Relaxed structures: Pnnm Pd2B(010) on Pnma YF3(010)

6 cells of Pd2B(010) on 3 of YF3(010), with [10-2] along [101]; the film is strained by −1.4% and −5.0% in the plane and +5.0% along its normal. The learned potential PET-MAD placed the film on the substrate, for up to three pairs of terminations. DFT then relaxed up to 6 Å on each side of the interface, with the rest of the substrate held and the rest of the film rigid, and the same atoms of each slab alone.

The interface (30 B, 108 F, 60 Pd and 36 Y atoms), relaxed in r2SCAN+rVV10:
234
Lattice="4.3396 6.3697 0 -8.6792 6.3697 0 0 0 48" pbc="T T F"
F -0.599 1.006 7.017
F -1.571 4.191 7.017
F 2.769 4.191 7.017
F -4.939 7.376 7.017
F -0.599 7.376 7.017
F -1.571 10.561 7.017
F -3.891 3.318 8.242
F 0.448 3.318 8.242
F -6.954 6.501 8.241
F -2.614 6.501 8.241
F 1.725 6.501 8.241
F -3.891 9.688 8.242
Y -1.828 2.375 8.285
Y -4.68 5.559 8.284
Y -0.341 5.559 8.284
Y -6.168 8.745 8.285
Y -1.828 8.745 8.285
Y -4.68 11.929 8.284
F -0.55 1.052 9.601
F -1.62 4.237 9.603
F 2.72 4.237 9.603
F -4.889 7.422 9.601
F -0.55 7.422 9.601
F -1.62 10.607 9.603
F -2.689 2.14 10.436
F -3.819 5.327 10.436
F 0.52 5.327 10.436
F -7.028 8.51 10.436
F -2.689 8.51 10.436
F -3.819 11.697 10.436
Y 0.273 0.836 11.728
F -0.369 3.051 11.737
Y -2.446 4.021 11.728
Y 1.893 4.021 11.728
F -6.138 6.234 11.738
F -1.799 6.234 11.738
F 2.541 6.234 11.738
Y -4.067 7.206 11.728
Y 0.272 7.206 11.728
F -4.709 9.421 11.737
F -0.369 9.421 11.737
Y -2.447 10.391 11.728
F -2.68 2.127 13.017
F -3.829 5.311 13.017
F 0.511 5.311 13.017
F -7.02 8.496 13.017
F -2.68 8.496 13.017
F -3.829 11.681 13.017
F -0.511 1.058 13.879
F -1.659 4.243 13.879
F 2.68 4.243 13.879
F -4.85 7.428 13.879
F -0.511 7.428 13.879
F -1.659 10.613 13.879
Y -1.898 2.351 15.156
F -3.97 3.319 15.156
F 0.369 3.319 15.156
Y -4.611 5.535 15.156
Y -0.272 5.535 15.156
F -6.879 6.504 15.156
F -2.539 6.504 15.156
F 1.801 6.504 15.156
Y -6.238 8.72 15.156
Y -1.898 8.72 15.156
F -3.97 9.689 15.156
Y -4.611 11.905 15.156
F -0.511 1.058 16.434
F -1.659 4.243 16.434
F 2.68 4.243 16.434
F -4.85 7.428 16.434
F -0.511 7.428 16.434
F -1.659 10.613 16.434
F -2.68 2.127 17.296
F -3.829 5.311 17.296
F 0.511 5.311 17.296
F -7.02 8.496 17.296
F -2.68 8.496 17.296
F -3.829 11.681 17.296
Y 0.272 0.834 18.574
F -0.369 3.051 18.574
Y -2.441 4.019 18.574
Y 1.898 4.019 18.574
F -6.14 6.235 18.574
F -1.801 6.235 18.574
F 2.539 6.235 18.574
Y -4.068 7.204 18.574
Y 0.272 7.204 18.574
F -4.709 9.42 18.574
F -0.369 9.42 18.574
Y -2.441 10.389 18.574
F -2.68 2.127 19.852
F -3.829 5.311 19.852
F 0.511 5.311 19.852
F -7.02 8.496 19.852
F -2.68 8.496 19.852
F -3.829 11.681 19.852
F -0.511 1.058 20.714
F -1.659 4.243 20.714
F 2.68 4.243 20.714
F -4.85 7.428 20.714
F -0.511 7.428 20.714
F -1.659 10.613 20.714
Y -1.884 2.356 21.995
F -3.962 3.326 21.981
F 0.377 3.323 21.99
Y -4.609 5.537 21.996
Y -0.283 5.537 21.985
F -6.883 6.511 21.98
F -2.543 6.505 21.984
F 1.797 6.511 21.985
Y -6.232 8.717 21.998
Y -1.896 8.726 21.978
F -3.97 9.695 21.981
Y -4.622 11.915 21.991
F -0.519 1.052 23.296
F -1.644 4.236 23.296
F 2.7 4.225 23.291
F -4.87 7.406 23.296
F -0.534 7.426 23.273
F -1.642 10.606 23.273
F -2.717 2.138 24.098
F -3.793 5.312 24.14
F 0.553 5.328 24.089
F -7.054 8.501 24.144
F -2.73 8.502 24.085
F -3.782 11.696 24.095
Y 1.849 4.018 25.411
F 2.618 6.212 25.439
Y -4.013 7.176 25.441
Y 0.299 7.21 25.381
F -0.405 9.452 25.445
Y -2.483 10.374 25.384
Y 0.328 0.797 25.462
F -0.42 3.047 25.466
Y -2.479 3.977 25.457
F -1.754 6.225 25.468
F -6.085 6.258 25.482
F -4.779 9.39 25.483
F -2.74 2.096 26.638
F 0.542 5.392 26.611
F -2.653 8.519 26.586
F -3.763 11.648 26.627
F -3.774 5.337 26.715
F -7.089 8.604 26.73
Pd -5.64 8.187 28.661
Pd -4.269 4.042 28.782
Pd -1.343 5.095 28.818
Pd 0.078 0.893 28.852
Pd 1.539 6.185 28.871
Pd -2.827 9.417 28.899
B -2.42 3.519 29.516
B 3.381 5.634 29.514
B -6.743 6.692 29.518
B -3.866 7.759 29.531
B -0.967 8.827 29.511
B 0.492 4.556 29.553
Pd 2.348 3.998 30.29
Pd -2.02 7.237 30.347
Pd -0.598 3 30.376
Pd -4.925 6.191 30.375
Pd 0.848 8.336 30.384
Pd -3.488 11.527 30.404
Pd -1.323 9.92 31.349
Pd -2.761 4.598 31.366
Pd 0.149 5.649 31.376
Pd 3.01 6.713 31.367
Pd -7.088 7.776 31.367
Pd -4.198 8.834 31.375
B -0.246 1.92 32.22
B -4.589 5.119 32.226
B -1.692 6.176 32.219
B 1.192 7.251 32.235
B -6.038 9.371 32.21
B -3.142 10.421 32.238
Pd 0.806 3.523 33.049
Pd -0.65 7.782 33.046
Pd -4.987 10.962 33.046
Pd -2.083 2.472 33.051
Pd -6.426 5.65 33.059
Pd -3.53 6.712 33.053
Pd 0.079 0.866 34.046
Pd -4.26 4.052 34.047
Pd -1.365 5.117 34.047
Pd -5.705 8.302 34.043
Pd 1.523 6.181 34.053
Pd -2.816 9.365 34.057
B -2.425 3.521 34.887
B 0.468 4.582 34.887
B 3.361 5.644 34.887
B -6.765 6.705 34.887
B -3.872 7.767 34.887
B -0.979 8.829 34.887
Pd -0.599 2.994 35.743
Pd 2.294 4.055 35.743
Pd -4.939 6.178 35.743
Pd -2.045 7.24 35.743
Pd 0.848 8.302 35.743
Pd -3.492 11.487 35.743
Pd -2.768 4.587 36.72
Pd 0.125 5.649 36.72
Pd 3.018 6.71 36.72
Pd -7.108 7.772 36.72
Pd -4.215 8.834 36.72
Pd -1.322 9.895 36.72
B -0.256 1.921 37.579
B -4.596 5.106 37.579
B -1.702 6.167 37.579
B 1.191 7.229 37.579
B -6.042 9.352 37.579
B -3.149 10.414 37.579
Pd -2.09 2.468 38.394
Pd 0.803 3.529 38.394
Pd -6.43 5.653 38.394
Pd -3.537 6.714 38.394
Pd -0.644 7.776 38.394
Pd -4.983 10.961 38.394
Pd 0.078 0.878 39.446
Pd -4.262 4.063 39.446
Pd -1.369 5.125 39.446
Pd 1.524 6.186 39.446
Pd -5.708 8.31 39.446
Pd -2.815 9.371 39.446
B -2.426 3.526 40.279
B 0.467 4.587 40.279
B 3.36 5.649 40.279
B -6.765 6.71 40.279
B -3.872 7.772 40.279
B -0.979 8.834 40.279
Pd -0.595 3 40.978
Pd 2.298 4.062 40.978
Pd -4.935 6.185 40.978
Pd -2.042 7.247 40.978
Pd 0.851 8.308 40.978
Pd -3.488 11.493 40.978

The strained slab of Pnnm Pd2B(010) alone (30 B and 60 Pd atoms), relaxed in r2SCAN+rVV10:
90
Lattice="4.3396 6.3697 0 -8.6792 6.3697 0 0 0 25.6" pbc="T T F"
Pd 0.098 0.91 6.751
Pd -4.241 4.095 6.752
Pd -1.348 5.157 6.752
Pd 1.545 6.219 6.752
Pd -5.689 8.343 6.753
Pd -2.795 9.405 6.753
B -2.399 3.545 7.421
B 0.494 4.607 7.421
B 3.387 5.669 7.421
B -6.739 6.731 7.421
B -3.846 7.793 7.42
B -0.953 8.854 7.42
Pd -0.571 3.034 8.27
Pd 2.322 4.097 8.272
Pd -4.911 6.219 8.269
Pd -2.018 7.281 8.269
Pd 0.875 8.342 8.271
Pd -3.465 11.528 8.272
Pd -2.746 4.624 9.281
Pd 0.146 5.685 9.281
Pd 3.04 6.747 9.281
Pd -7.085 7.808 9.281
Pd -4.193 8.87 9.281
Pd -1.299 9.932 9.28
B -0.239 1.968 10.131
B -4.579 5.153 10.13
B -1.686 6.215 10.13
B 1.207 7.276 10.131
B -6.025 9.399 10.131
B -3.132 10.46 10.131
Pd -2.076 2.499 10.96
Pd 0.817 3.561 10.96
Pd -6.415 5.684 10.96
Pd -3.523 6.745 10.96
Pd -0.63 7.807 10.96
Pd -4.969 10.992 10.96
Pd 0.094 0.902 11.954
Pd -4.246 4.087 11.954
Pd -1.353 5.149 11.954
Pd 1.54 6.21 11.954
Pd -5.693 8.334 11.954
Pd -2.799 9.395 11.954
B -2.411 3.556 12.795
B 0.482 4.617 12.795
B 3.375 5.679 12.795
B -6.75 6.74 12.795
B -3.857 7.802 12.795
B -0.964 8.864 12.795
Pd -0.584 3.029 13.652
Pd 2.309 4.09 13.652
Pd -4.924 6.214 13.652
Pd -2.031 7.275 13.652
Pd 0.862 8.337 13.652
Pd -3.477 11.522 13.652
Pd -2.753 4.622 14.629
Pd 0.14 5.684 14.629
Pd 3.033 6.746 14.629
Pd -7.093 7.807 14.629
Pd -4.2 8.869 14.629
Pd -1.307 9.93 14.629
B -0.241 1.956 15.487
B -4.581 5.141 15.487
B -1.688 6.202 15.487
B 1.205 7.264 15.487
B -6.027 9.387 15.487
B -3.134 10.449 15.487
Pd -2.076 2.503 16.302
Pd 0.817 3.564 16.302
Pd -6.415 5.688 16.302
Pd -3.522 6.749 16.302
Pd -0.629 7.811 16.302
Pd -4.969 10.996 16.302
Pd 0.093 0.913 17.355
Pd -4.247 4.098 17.355
Pd -1.354 5.16 17.355
Pd 1.539 6.221 17.355
Pd -5.693 8.345 17.355
Pd -2.8 9.406 17.355
B -2.411 3.561 18.187
B 0.482 4.622 18.187
B 3.375 5.684 18.187
B -6.751 6.746 18.187
B -3.858 7.807 18.187
B -0.965 8.869 18.187
Pd -0.58 3.035 18.887
Pd 2.313 4.097 18.887
Pd -4.92 6.22 18.887
Pd -2.027 7.282 18.887
Pd 0.866 8.343 18.887
Pd -3.474 11.528 18.887
